Relaxed point defects in WMo6B8Be6 (P63/m)

Each is one defect in a periodic cell, named by the atoms that it adds and removes. Nearby atoms may have rearranged, and its site needn't be the most stable one. Unless it was free, the lattice is the bulk crystal's, which may come from another functional.

One interstitial H atom (B16Be12HMo12W2), relaxed in r2SCAN with the lattice free:
43
Lattice="0.0002 0.0005 -6.1901 -8.5093 -0.0018 0.0003 -4.2531 7.3667 -0.0005" pbc="T T T"
Mo -9.106 3.168 -6.188
Mo -6.696 5.258 -6.184
H -6.676 0.35 -6.076
B -4.247 2.458 -4.651
Be -4.847 0.689 -4.638
B -1.213 1.387 -4.649
Be -7.9 1.774 -4.639
Be -2.417 2.813 -4.646
B -7.332 3.559 -4.645
Be -5.473 3.869 -4.639
B -10.258 4.566 -4.648
B -8.498 4.901 -4.639
B -4.851 5.623 -4.645
Be -11.532 5.941 -4.638
B -7.916 6.593 -4.644
Be -6.098 7.007 -4.638
B -6.693 0.352 -4.494
W -0.005 0 -3.096
Mo -3.045 1.066 -3.091
Mo -6.052 2.113 -3.091
Mo -9.106 3.171 -3.105
Mo -3.649 4.191 -3.09
Mo -6.7 5.257 -3.103
Mo -9.704 6.291 -3.102
Be -6.666 0.354 -1.568
B -4.821 0.773 -1.574
Be -1.232 1.415 -1.552
B -7.922 1.755 -1.581
B -4.244 2.458 -1.553
Be -7.278 3.506 -1.553
Be -10.335 4.543 -1.553
Be -4.865 5.591 -1.554
B -11.554 5.956 -1.58
Be -7.895 6.674 -1.554
B -2.494 2.791 -1.55
B -5.418 3.812 -1.546
B -8.501 4.906 -1.541
B -6.064 7.01 -1.542
Mo -3.044 1.065 -0.01
Mo -6.04 2.147 -0.015
Mo -3.646 4.193 -0.011
Mo -9.677 6.261 0
W -4.297 7.354 -0.008
